Relaxed structures: Fd-3m ZrMo2(110) on Pnna SnWO4(010)

2 cells of ZrMo2(110) on 3 of SnWO4(010), with [1-10] along [100]; the film is strained by +3.7% and −1.6% in the plane and −1.0% along its normal. The learned potential PET-MAD placed the film on the substrate, for up to three pairs of terminations. DFT then relaxed up to 6 Å on each side of the interface, with the rest of the substrate held and the rest of the film rigid, and the same atoms of each slab alone.

The interface (40 Mo, 96 O, 24 Sn, 24 W and 20 Zr atoms), relaxed in r2SCAN+rVV10:
204
Lattice="0 5.5638 0 -14.9392 0 0 0 0 50.4" pbc="T T F"
Sn -11.176 3.904 7.441
Sn -6.196 3.904 7.441
Sn -1.216 3.904 7.441
O -10.563 2.086 8.29
O -5.584 2.086 8.29
O -0.604 2.086 8.29
O -14.474 4.723 8.338
O -9.495 4.723 8.338
O -4.515 4.723 8.338
O -12.62 0.748 9.423
O -7.641 0.748 9.423
O -2.661 0.748 9.423
O -12.192 3.66 9.379
O -7.212 3.66 9.379
O -2.232 3.66 9.379
W -11.24 1.724 9.955
W -6.26 1.724 9.955
W -1.28 1.724 9.955
W -13.705 4.558 9.997
W -8.725 4.558 9.997
W -3.746 4.558 9.997
O -10.125 0.427 10.533
O -5.145 0.427 10.533
O -0.165 0.427 10.533
O -14.679 3.183 10.564
O -9.7 3.183 10.564
O -4.72 3.183 10.564
O -11.961 2.248 11.625
O -6.981 2.248 11.625
O -2.001 2.248 11.625
O -12.951 5.019 11.688
O -7.972 5.019 11.688
O -2.992 5.019 11.688
Sn -13.553 1.391 12.856
Sn -8.573 1.391 12.856
Sn -3.593 1.391 12.856
Sn -11.346 4.173 12.856
Sn -6.366 4.173 12.856
Sn -1.387 4.173 12.856
O -11.957 0.553 14.073
O -6.977 0.553 14.073
O -1.998 0.553 14.073
O -12.942 3.335 14.073
O -7.962 3.335 14.073
O -2.982 3.335 14.073
O -9.958 2.081 15.216
O -4.978 2.081 15.216
O 0.001 2.081 15.216
O -9.961 4.863 15.216
O -4.981 4.863 15.216
O -0.001 4.863 15.216
W -11.204 0.894 15.773
W -6.225 0.894 15.773
W -1.245 0.894 15.773
W -13.694 3.675 15.773
W -8.714 3.675 15.773
W -3.735 3.675 15.773
O -12.451 2.081 16.331
O -7.471 2.081 16.331
O -2.491 2.081 16.331
O -12.448 4.863 16.331
O -7.468 4.863 16.331
O -2.488 4.863 16.331
O -10.452 0.553 17.473
O -5.472 0.553 17.473
O -0.492 0.553 17.473
O -14.447 3.335 17.473
O -9.467 3.335 17.473
O -4.487 3.335 17.473
Sn -13.836 1.391 18.69
Sn -8.856 1.391 18.69
Sn -3.877 1.391 18.69
Sn -11.063 4.173 18.69
Sn -6.083 4.173 18.69
Sn -1.103 4.173 18.69
O -10.452 2.229 19.906
O -5.472 2.229 19.906
O -0.492 2.229 19.906
O -14.447 5.011 19.906
O -9.467 5.011 19.906
O -4.487 5.011 19.906
O -12.451 0.701 21.049
O -7.471 0.701 21.049
O -2.491 0.701 21.049
O -12.448 3.483 21.049
O -7.468 3.483 21.049
O -2.488 3.483 21.049
W -11.204 1.888 21.607
W -6.225 1.888 21.607
W -1.245 1.888 21.607
W -13.694 4.67 21.607
W -8.714 4.67 21.607
W -3.735 4.67 21.607
O -9.958 0.701 22.164
O -4.978 0.701 22.164
O 0.001 0.701 22.164
O -9.961 3.483 22.164
O -4.981 3.483 22.164
O -0.001 3.483 22.164
O -11.957 2.229 23.307
O -6.977 2.229 23.307
O -1.998 2.229 23.307
O -12.942 5.011 23.307
O -7.962 5.011 23.307
O -2.982 5.011 23.307
Sn -13.553 1.391 24.523
Sn -8.573 1.391 24.523
Sn -3.593 1.391 24.523
Sn -11.346 4.173 24.523
Sn -6.366 4.173 24.523
Sn -1.387 4.173 24.523
O -12.03 0.519 25.734
O -6.991 0.602 25.732
O -7.93 3.331 25.668
O -3.026 3.434 25.718
O -1.88 0.698 25.853
O -12.981 3.419 25.892
O -9.94 1.991 26.769
O -9.976 4.772 26.755
O -5.116 2.237 27.017
O -4.943 5.074 27.048
W -8.803 3.371 27.347
O -14.829 4.989 27.332
W -11.099 0.573 27.376
W -6.287 0.839 27.405
O -0.02 2.225 27.368
W -3.744 3.666 27.423
W -1.245 0.783 27.611
W -13.625 3.576 27.597
O -12.296 2.053 28.018
O -7.571 2.054 28.032
O -7.506 4.848 27.965
O -2.478 4.883 28.017
O -2.68 2.092 28.066
O -12.309 4.831 28.234
O -10.288 0.63 29.09
O -9.454 3.474 29.111
O -4.476 3.583 29.23
O -5.801 0.773 29.429
O -0.891 0.819 29.558
O -13.904 3.34 29.64
Sn -3.889 1.64 29.863
Sn -12.005 1.757 30.022
Sn -7.554 4.489 29.98
Zr -12.744 4.561 31.039
Mo -9.687 0.557 31.127
Zr -14.691 1.883 31.054
Mo -9.753 3.088 31.122
Mo -2.057 0.243 31.237
Zr -6.856 1.692 31.222
Zr -4.869 4.471 31.177
Mo -2.223 3.233 31.654
Mo -4.062 1.743 32.608
Mo -11.61 1.833 32.622
Mo -7.895 4.57 32.587
Mo -0.352 4.604 32.644
Mo -13.471 0.414 33.834
Mo -5.954 0.394 33.837
Mo -13.48 3.205 33.845
Zr -10.679 4.593 33.803
Zr -8.777 1.796 33.862
Zr -1.319 1.784 33.938
Mo -5.983 3.179 33.862
Zr -3.175 4.572 33.957
Mo -11.59 1.812 35.207
Mo -7.859 4.58 35.2
Mo -4.135 1.795 35.252
Mo -0.355 4.583 35.281
Mo -9.72 0.413 36.548
Mo -2.251 0.413 36.548
Mo -9.72 3.198 36.55
Mo -2.251 3.198 36.55
Zr -12.526 4.588 36.55
Zr -5.057 4.588 36.55
Zr -14.383 1.806 36.551
Zr -6.913 1.806 36.551
Mo -11.586 1.807 37.877
Mo -4.116 1.807 37.877
Mo -7.854 4.591 37.88
Mo -0.384 4.591 37.88
Mo -13.451 0.415 39.184
Mo -5.982 0.415 39.184
Zr -8.788 1.808 39.212
Zr -1.318 1.808 39.212
Mo -13.451 3.196 39.182
Mo -5.982 3.196 39.182
Zr -10.645 4.589 39.212
Zr -3.175 4.589 39.212
Mo -11.608 1.807 40.51
Mo -4.138 1.807 40.51
Mo -7.824 4.589 40.51
Mo -0.354 4.589 40.51
Zr -14.379 1.808 41.773
Zr -6.91 1.808 41.773
Zr -12.519 4.591 41.776
Zr -5.05 4.591 41.776
Mo -9.714 0.411 41.852
Mo -2.244 0.411 41.852
Mo -9.717 3.193 41.854
Mo -2.247 3.193 41.854
Mo -11.51 1.804 42.945
Mo -4.041 1.804 42.945
Mo -7.921 4.582 42.942
Mo -0.452 4.582 42.942

The strained slab of Fd-3m ZrMo2(110) alone (40 Mo and 20 Zr atoms), relaxed in r2SCAN+rVV10:
60
Lattice="0 5.5638 0 -14.9392 0 0 0 0 25.6" pbc="T T F"
Mo -9.693 0.474 7.029
Mo -2.205 0.463 7.028
Zr -14.406 1.862 6.995
Zr -6.937 1.868 6.994
Mo -2.245 3.245 7.028
Mo -9.697 3.255 7.029
Zr -12.453 4.65 6.994
Zr -4.985 4.644 6.994
Mo -11.528 1.868 8.159
Mo -4.059 1.866 8.159
Mo -0.392 4.648 8.159
Mo -7.862 4.651 8.159
Mo -13.428 0.48 9.481
Mo -5.959 0.48 9.478
Zr -8.78 1.868 9.524
Zr -1.311 1.867 9.523
Mo -13.432 3.262 9.478
Mo -5.963 3.262 9.481
Zr -10.61 4.65 9.523
Zr -3.141 4.649 9.523
Mo -11.571 1.869 10.861
Mo -4.101 1.868 10.861
Mo -7.819 4.651 10.862
Mo -0.35 4.65 10.862
Mo -9.695 0.476 12.162
Mo -2.226 0.476 12.162
Zr -14.358 1.869 12.165
Zr -6.888 1.869 12.165
Mo -9.695 3.261 12.164
Mo -2.226 3.261 12.164
Zr -12.501 4.651 12.164
Zr -5.032 4.651 12.164
Mo -11.561 1.87 13.491
Mo -4.091 1.87 13.491
Mo -7.829 4.654 13.494
Mo -0.359 4.654 13.494
Mo -13.427 0.477 14.798
Mo -5.957 0.477 14.798
Zr -8.763 1.871 14.826
Zr -1.293 1.871 14.826
Mo -13.426 3.259 14.796
Mo -5.957 3.259 14.796
Zr -10.62 4.652 14.825
Zr -3.15 4.652 14.825
Mo -11.583 1.87 16.124
Mo -4.114 1.87 16.124
Mo -7.799 4.652 16.125
Mo -0.33 4.652 16.125
Zr -14.354 1.871 17.388
Zr -6.885 1.871 17.388
Zr -12.495 4.654 17.39
Zr -5.025 4.654 17.39
Mo -9.689 0.474 17.466
Mo -2.22 0.474 17.466
Mo -9.692 3.255 17.468
Mo -2.222 3.255 17.468
Mo -11.485 1.866 18.559
Mo -4.016 1.866 18.559
Mo -7.897 4.645 18.556
Mo -0.427 4.645 18.556

The interface (40 Mo, 96 O, 24 Sn, 24 W and 20 Zr atoms), relaxed in r2SCAN+rVV10:
204
Lattice="0 5.5638 0 -14.9392 0 0 0 0 50.4" pbc="T T F"
Sn -11.176 3.904 7.255
Sn -6.196 3.904 7.255
Sn -1.216 3.904 7.255
O -10.563 2.086 8.104
O -5.584 2.086 8.104
O -0.604 2.086 8.104
O -14.474 4.723 8.152
O -9.495 4.723 8.152
O -4.515 4.723 8.152
O -12.62 0.748 9.237
O -7.641 0.748 9.237
O -2.661 0.748 9.237
O -12.192 3.66 9.193
O -7.212 3.66 9.193
O -2.232 3.66 9.193
W -11.24 1.724 9.769
W -6.26 1.724 9.769
W -1.28 1.724 9.769
W -13.705 4.558 9.812
W -8.725 4.558 9.812
W -3.746 4.558 9.812
O -10.125 0.427 10.347
O -5.145 0.427 10.347
O -0.165 0.427 10.347
O -14.679 3.183 10.378
O -9.7 3.183 10.378
O -4.72 3.183 10.378
O -11.961 2.248 11.44
O -6.981 2.248 11.44
O -2.001 2.248 11.44
O -12.951 5.019 11.503
O -7.972 5.019 11.503
O -2.992 5.019 11.503
Sn -13.553 1.391 12.67
Sn -8.573 1.391 12.67
Sn -3.593 1.391 12.67
Sn -11.346 4.173 12.67
Sn -6.366 4.173 12.67
Sn -1.387 4.173 12.67
O -11.957 0.553 13.887
O -6.977 0.553 13.887
O -1.998 0.553 13.887
O -12.942 3.335 13.887
O -7.962 3.335 13.887
O -2.982 3.335 13.887
O -9.958 2.081 15.03
O -4.978 2.081 15.03
O 0.001 2.081 15.03
O -9.961 4.863 15.03
O -4.981 4.863 15.03
O -0.001 4.863 15.03
W -11.204 0.894 15.587
W -6.225 0.894 15.587
W -1.245 0.894 15.587
W -13.694 3.675 15.587
W -8.714 3.675 15.587
W -3.735 3.675 15.587
O -12.451 2.081 16.145
O -7.471 2.081 16.145
O -2.491 2.081 16.145
O -12.448 4.863 16.145
O -7.468 4.863 16.145
O -2.488 4.863 16.145
O -10.452 0.553 17.288
O -5.472 0.553 17.288
O -0.492 0.553 17.288
O -14.447 3.335 17.288
O -9.467 3.335 17.288
O -4.487 3.335 17.288
Sn -13.836 1.391 18.504
Sn -8.856 1.391 18.504
Sn -3.877 1.391 18.504
Sn -11.063 4.173 18.504
Sn -6.083 4.173 18.504
Sn -1.103 4.173 18.504
O -10.452 2.229 19.72
O -5.472 2.229 19.72
O -0.492 2.229 19.72
O -14.447 5.011 19.72
O -9.467 5.011 19.72
O -4.487 5.011 19.72
O -12.451 0.701 20.863
O -7.471 0.701 20.863
O -2.491 0.701 20.863
O -12.448 3.483 20.863
O -7.468 3.483 20.863
O -2.488 3.483 20.863
W -11.204 1.888 21.421
W -6.225 1.888 21.421
W -1.245 1.888 21.421
W -13.694 4.67 21.421
W -8.714 4.67 21.421
W -3.735 4.67 21.421
O -9.958 0.701 21.978
O -4.978 0.701 21.978
O 0.001 0.701 21.978
O -9.961 3.483 21.978
O -4.981 3.483 21.978
O -0.001 3.483 21.978
O -11.957 2.229 23.121
O -6.977 2.229 23.121
O -1.998 2.229 23.121
O -12.942 5.011 23.121
O -7.962 5.011 23.121
O -2.982 5.011 23.121
Sn -13.553 1.391 24.337
Sn -8.573 1.391 24.337
Sn -3.593 1.391 24.337
Sn -11.346 4.173 24.337
Sn -6.366 4.173 24.337
Sn -1.387 4.173 24.337
O -7.957 3.301 25.444
O -12.01 0.561 25.48
O -6.884 0.59 25.558
O -3.057 3.427 25.6
O -2.043 0.623 25.683
O -13 3.376 25.663
O -9.926 5.005 26.491
O -10.125 2.232 26.574
O -0.089 2.22 26.986
W -8.831 3.666 27.044
O -4.916 4.929 26.97
O -14.916 5.012 26.975
O -5.069 2.215 27.14
W -11.263 0.845 27.178
W -3.682 3.533 27.269
W -6.26 0.692 27.353
W -1.26 0.867 27.39
W -13.692 3.674 27.384
O -7.536 4.788 27.689
O -7.721 1.979 27.819
O -12.379 4.935 27.795
O -12.463 2.083 27.934
O -2.591 2.146 27.952
O -2.489 4.842 28.025
O -10.305 0.583 28.796
O -9.637 3.506 28.799
O -5.793 0.478 29.17
O -0.81 0.72 29.257
O -14.193 3.522 29.262
Sn -8.784 1.786 29.595
O -3.789 3.882 30.052
Mo -2.174 5.092 30.147
Sn -12.928 2.065 30.2
Sn -5.885 2.372 30.267
Mo -9.879 4.775 30.456
Zr -5.031 5.144 31.304
Mo -0.372 0.911 31.393
Zr -3.056 2.398 31.422
Mo -0.352 3.65 31.37
Mo -7.882 3.679 31.702
Zr -12.539 4.96 31.688
Mo -7.901 0.851 31.872
Zr -10.647 2.247 31.972
Mo -2.204 5.065 32.84
Mo -13.57 2.261 32.929
Mo -5.916 2.292 32.973
Mo -9.784 5.007 33.047
Mo -4.066 3.679 34.138
Mo -4.067 0.881 34.17
Zr -1.313 2.283 34.169
Zr -14.43 5.046 34.206
Mo -11.644 0.86 34.316
Mo -11.635 3.648 34.322
Zr -6.845 5.039 34.276
Zr -8.732 2.263 34.352
Mo -2.23 5.055 35.535
Mo -13.482 2.254 35.584
Mo -5.917 2.254 35.586
Mo -9.705 5.044 35.632
Mo -7.827 0.864 36.909
Mo -0.357 0.864 36.909
Zr -10.634 2.256 36.912
Zr -3.164 2.256 36.912
Mo -7.827 3.648 36.911
Mo -0.357 3.648 36.911
Zr -12.49 5.039 36.911
Zr -5.021 5.039 36.911
Mo -13.413 2.257 38.219
Mo -5.944 2.257 38.219
Mo -9.717 5.04 38.217
Mo -2.248 5.04 38.217
Zr -8.708 2.257 39.542
Zr -1.239 2.257 39.542
Mo -11.571 0.883 39.551
Mo -4.102 0.883 39.551
Mo -11.573 3.627 39.551
Mo -4.103 3.627 39.551
Zr -14.363 5.038 39.587
Zr -6.893 5.038 39.587
Mo -9.65 5.039 40.797
Mo -2.181 5.039 40.797
Mo -13.374 2.258 40.995
Mo -5.905 2.258 40.995
Mo -7.702 0.922 42.136
Mo -0.233 0.922 42.136
Zr -10.465 2.258 42.122
Zr -2.996 2.258 42.122
Mo -7.696 3.597 42.138
Mo -0.226 3.597 42.138
Zr -12.377 5.042 42.095
Zr -4.907 5.042 42.095
Mo -9.474 5.046 43.167
Mo -2.005 5.046 43.167

The strained slab of Fd-3m ZrMo2(110) alone (40 Mo and 20 Zr atoms), relaxed in r2SCAN+rVV10:
60
Lattice="0 5.5638 0 -14.9392 0 0 0 0 25.6" pbc="T T F"
Mo -9.591 5.023 6.467
Mo -2.121 5.023 6.467
Mo -7.802 0.889 7.536
Mo -0.332 0.889 7.536
Mo -7.802 3.591 7.537
Mo -0.332 3.591 7.537
Zr -10.563 2.24 7.599
Zr -3.093 2.24 7.599
Zr -12.496 5.022 7.583
Zr -5.027 5.022 7.583
Mo -13.51 2.24 8.745
Mo -6.041 2.24 8.745
Mo -9.727 5.022 8.89
Mo -2.257 5.022 8.89
Zr -14.396 5.022 10.135
Zr -6.926 5.022 10.135
Mo -11.61 0.864 10.156
Mo -4.141 0.864 10.156
Zr -8.764 2.24 10.16
Zr -1.295 2.24 10.16
Mo -11.61 3.617 10.157
Mo -4.141 3.617 10.157
Mo -13.45 2.24 11.482
Mo -5.981 2.24 11.482
Mo -9.721 5.022 11.503
Mo -2.251 5.022 11.503
Mo -7.854 0.848 12.802
Mo -0.385 0.848 12.802
Zr -10.661 2.24 12.805
Zr -3.192 2.24 12.805
Mo -7.854 3.632 12.804
Mo -0.385 3.632 12.804
Zr -12.518 5.023 12.804
Zr -5.048 5.023 12.804
Mo -13.441 2.241 14.112
Mo -5.971 2.241 14.112
Mo -9.745 5.024 14.11
Mo -2.275 5.024 14.11
Mo -11.599 0.867 15.444
Mo -4.129 0.867 15.444
Zr -8.736 2.241 15.435
Zr -1.266 2.241 15.435
Mo -11.6 3.611 15.444
Mo -4.131 3.611 15.444
Zr -14.39 5.022 15.48
Zr -6.921 5.022 15.48
Mo -9.678 5.023 16.69
Mo -2.208 5.023 16.69
Mo -13.402 2.242 16.888
Mo -5.932 2.242 16.888
Mo -7.73 0.905 18.029
Mo -0.26 0.905 18.029
Zr -10.493 2.242 18.015
Zr -3.023 2.242 18.015
Mo -7.723 3.581 18.031
Mo -0.254 3.581 18.031
Zr -12.404 5.026 17.988
Zr -4.934 5.026 17.988
Mo -9.502 5.03 19.06
Mo -2.032 5.03 19.06

The interface (40 Mo, 96 O, 24 Sn, 24 W and 20 Zr atoms), relaxed in r2SCAN+rVV10:
204
Lattice="0 5.5638 0 -14.9392 0 0 0 0 50.4" pbc="T T F"
Sn -11.176 3.904 7.494
Sn -6.196 3.904 7.494
Sn -1.216 3.904 7.494
O -10.563 2.086 8.343
O -5.584 2.086 8.343
O -0.604 2.086 8.343
O -14.474 4.723 8.391
O -9.495 4.723 8.391
O -4.515 4.723 8.391
O -12.192 3.66 9.432
O -7.212 3.66 9.432
O -2.232 3.66 9.432
O -12.62 0.748 9.476
O -7.641 0.748 9.476
O -2.661 0.748 9.476
W -11.24 1.724 10.008
W -6.26 1.724 10.008
W -1.28 1.724 10.008
W -13.705 4.558 10.05
W -8.725 4.558 10.05
W -3.746 4.558 10.05
O -10.125 0.427 10.586
O -5.145 0.427 10.586
O -0.165 0.427 10.586
O -14.679 3.183 10.617
O -9.7 3.183 10.617
O -4.72 3.183 10.617
O -11.961 2.248 11.678
O -6.981 2.248 11.678
O -2.001 2.248 11.678
O -12.951 5.019 11.741
O -7.972 5.019 11.741
O -2.992 5.019 11.741
Sn -13.553 1.391 12.909
Sn -8.573 1.391 12.909
Sn -3.593 1.391 12.909
Sn -11.346 4.173 12.909
Sn -6.366 4.173 12.909
Sn -1.387 4.173 12.909
O -11.957 0.553 14.125
O -6.977 0.553 14.125
O -1.998 0.553 14.125
O -12.942 3.335 14.125
O -7.962 3.335 14.125
O -2.982 3.335 14.125
O -9.958 2.081 15.268
O -4.978 2.081 15.268
O 0.001 2.081 15.268
O -9.961 4.863 15.268
O -4.981 4.863 15.268
O -0.001 4.863 15.268
W -11.204 0.894 15.826
W -6.225 0.894 15.826
W -1.245 0.894 15.826
W -13.694 3.675 15.826
W -8.714 3.675 15.826
W -3.735 3.675 15.826
O -12.451 2.081 16.383
O -7.471 2.081 16.383
O -2.491 2.081 16.383
O -12.448 4.863 16.383
O -7.468 4.863 16.383
O -2.488 4.863 16.383
O -10.452 0.553 17.526
O -5.472 0.553 17.526
O -0.492 0.553 17.526
O -14.447 3.335 17.526
O -9.467 3.335 17.526
O -4.487 3.335 17.526
Sn -13.836 1.391 18.743
Sn -8.856 1.391 18.743
Sn -3.877 1.391 18.743
Sn -11.063 4.173 18.743
Sn -6.083 4.173 18.743
Sn -1.103 4.173 18.743
O -10.452 2.229 19.959
O -5.472 2.229 19.959
O -0.492 2.229 19.959
O -14.447 5.011 19.959
O -9.467 5.011 19.959
O -4.487 5.011 19.959
O -12.451 0.701 21.102
O -7.471 0.701 21.102
O -2.491 0.701 21.102
O -12.448 3.483 21.102
O -7.468 3.483 21.102
O -2.488 3.483 21.102
W -11.204 1.888 21.659
W -6.225 1.888 21.659
W -1.245 1.888 21.659
W -13.694 4.67 21.659
W -8.714 4.67 21.659
W -3.735 4.67 21.659
O -9.958 0.701 22.217
O -4.978 0.701 22.217
O 0.001 0.701 22.217
O -9.961 3.483 22.217
O -4.981 3.483 22.217
O -0.001 3.483 22.217
O -11.957 2.229 23.36
O -6.977 2.229 23.36
O -1.998 2.229 23.36
O -12.942 5.011 23.36
O -7.962 5.011 23.36
O -2.982 5.011 23.36
Sn -13.553 1.391 24.576
Sn -8.573 1.391 24.576
Sn -3.593 1.391 24.576
Sn -11.346 4.173 24.576
Sn -6.366 4.173 24.576
Sn -1.387 4.173 24.576
O -11.964 0.515 25.7
O -1.923 0.686 25.739
O -12.889 3.271 25.779
O -7.885 3.26 25.777
O -6.972 0.602 25.866
O -2.997 3.382 25.855
O -9.87 4.866 26.809
O -10.013 2.062 26.876
O -0.07 2.272 27.009
O -14.781 5.042 26.985
O -4.89 5.049 27.174
O -5.119 2.261 27.276
W -11.152 0.71 27.381
W -1.202 0.78 27.448
W -8.684 3.584 27.444
W -13.701 3.621 27.457
W -6.205 0.787 27.574
W -3.695 3.606 27.626
O -12.289 4.78 27.931
O -2.317 4.893 27.945
O -7.452 4.748 28.01
O -12.405 1.981 28.052
O -7.77 1.931 28.186
O -2.536 2.029 28.176
O -9.589 3.45 29.133
O -10.418 0.508 29.173
O -0.523 0.81 29.288
O -14.057 3.433 29.271
O -5.893 0.688 29.427
O -4.047 3.73 29.44
Sn -8.904 1.58 30.029
Sn -12.365 2.493 30.089
Sn -2.582 1.331 30.277
Mo -10.304 4.272 30.94
Mo -14.618 1.146 31.036
Mo -6.433 1.046 31.233
Mo -3.253 4.101 31.233
Zr -13.413 4.16 32.436
Mo -8.623 5.417 32.392
Zr -11.417 1.264 32.483
Mo -8.62 2.672 32.513
Mo -1.249 2.701 32.456
Zr -5.902 3.951 32.47
Mo -1.225 5.421 32.496
Zr -4.05 1.208 32.701
Mo -10.577 4.073 33.711
Mo -6.827 1.239 33.821
Mo -14.298 1.301 33.763
Mo -3.126 4.033 33.825
Mo -12.438 2.682 35.047
Zr -9.652 1.26 35.091
Zr -2.14 1.269 35.132
Zr -7.796 4.039 35.106
Zr -0.284 4.066 35.098
Mo -12.428 5.457 35.05
Mo -4.986 2.652 35.151
Mo -4.994 5.417 35.15
Mo -14.311 1.267 36.421
Mo -6.841 1.267 36.421
Mo -10.578 4.05 36.425
Mo -3.109 4.05 36.425
Mo -8.71 2.655 37.749
Mo -1.241 2.655 37.749
Zr -11.516 1.266 37.751
Zr -4.047 1.266 37.751
Zr -13.373 4.047 37.752
Zr -5.903 4.047 37.752
Mo -8.71 5.439 37.751
Mo -1.241 5.439 37.751
Mo -14.291 1.266 39.059
Mo -6.822 1.266 39.059
Mo -10.594 4.048 39.061
Mo -3.124 4.048 39.061
Zr -9.603 1.266 40.364
Zr -2.134 1.266 40.364
Mo -12.442 2.656 40.433
Mo -4.972 2.656 40.433
Zr -7.806 4.049 40.364
Zr -0.336 4.049 40.364
Mo -12.44 5.437 40.434
Mo -4.971 5.437 40.434
Mo -14.33 1.27 41.773
Mo -6.86 1.27 41.773
Mo -10.54 4.049 41.783
Mo -3.07 4.049 41.783
Zr -11.434 1.269 42.874
Zr -3.965 1.269 42.874
Mo -8.699 2.655 42.867
Mo -1.229 2.655 42.867
Zr -13.447 4.052 42.87
Zr -5.977 4.052 42.87
Mo -8.711 5.442 42.862
Mo -1.242 5.442 42.862

The strained slab of Fd-3m ZrMo2(110) alone (40 Mo and 20 Zr atoms), relaxed in r2SCAN+rVV10:
60
Lattice="0 5.5638 0 -14.9392 0 0 0 0 25.6" pbc="T T F"
Mo -14.423 1.298 7.033
Mo -6.954 1.298 7.033
Mo -10.654 4.082 7.033
Mo -3.184 4.082 7.033
Mo -8.804 2.691 8.099
Mo -1.335 2.691 8.099
Mo -8.804 5.473 8.098
Mo -1.335 5.473 8.098
Zr -11.603 1.3 8.181
Zr -4.133 1.3 8.181
Zr -13.476 4.082 8.181
Zr -6.006 4.082 8.181
Mo -14.39 1.3 9.454
Mo -6.921 1.3 9.454
Mo -10.688 4.082 9.456
Mo -3.218 4.082 9.456
Zr -9.732 1.3 10.769
Zr -2.262 1.3 10.769
Mo -12.539 2.691 10.801
Mo -5.069 2.691 10.801
Zr -7.878 4.082 10.769
Zr -0.408 4.082 10.769
Mo -12.539 5.473 10.801
Mo -5.07 5.473 10.801
Mo -14.405 1.3 12.105
Mo -6.936 1.3 12.105
Mo -10.673 4.083 12.108
Mo -3.203 4.083 12.108
Zr -11.611 1.299 13.434
Zr -4.141 1.299 13.434
Mo -8.805 2.688 13.432
Mo -1.335 2.688 13.432
Zr -13.467 4.08 13.435
Zr -5.998 4.08 13.435
Mo -8.805 5.472 13.434
Mo -1.335 5.472 13.434
Mo -14.386 1.299 14.742
Mo -6.916 1.299 14.742
Mo -10.688 4.081 14.745
Mo -3.219 4.081 14.745
Zr -9.698 1.299 16.048
Zr -2.228 1.299 16.048
Zr -7.901 4.082 16.047
Zr -0.431 4.082 16.047
Mo -12.537 2.689 16.116
Mo -5.067 2.689 16.116
Mo -12.535 5.47 16.118
Mo -5.065 5.47 16.118
Mo -14.424 1.303 17.456
Mo -6.955 1.303 17.456
Mo -10.634 4.082 17.466
Mo -3.164 4.082 17.466
Mo -8.806 5.475 18.545
Mo -1.336 5.475 18.545
Zr -11.529 1.302 18.557
Zr -4.059 1.302 18.557
Mo -8.793 2.688 18.55
Mo -1.324 2.688 18.55
Zr -13.541 4.085 18.554
Zr -6.072 4.085 18.554
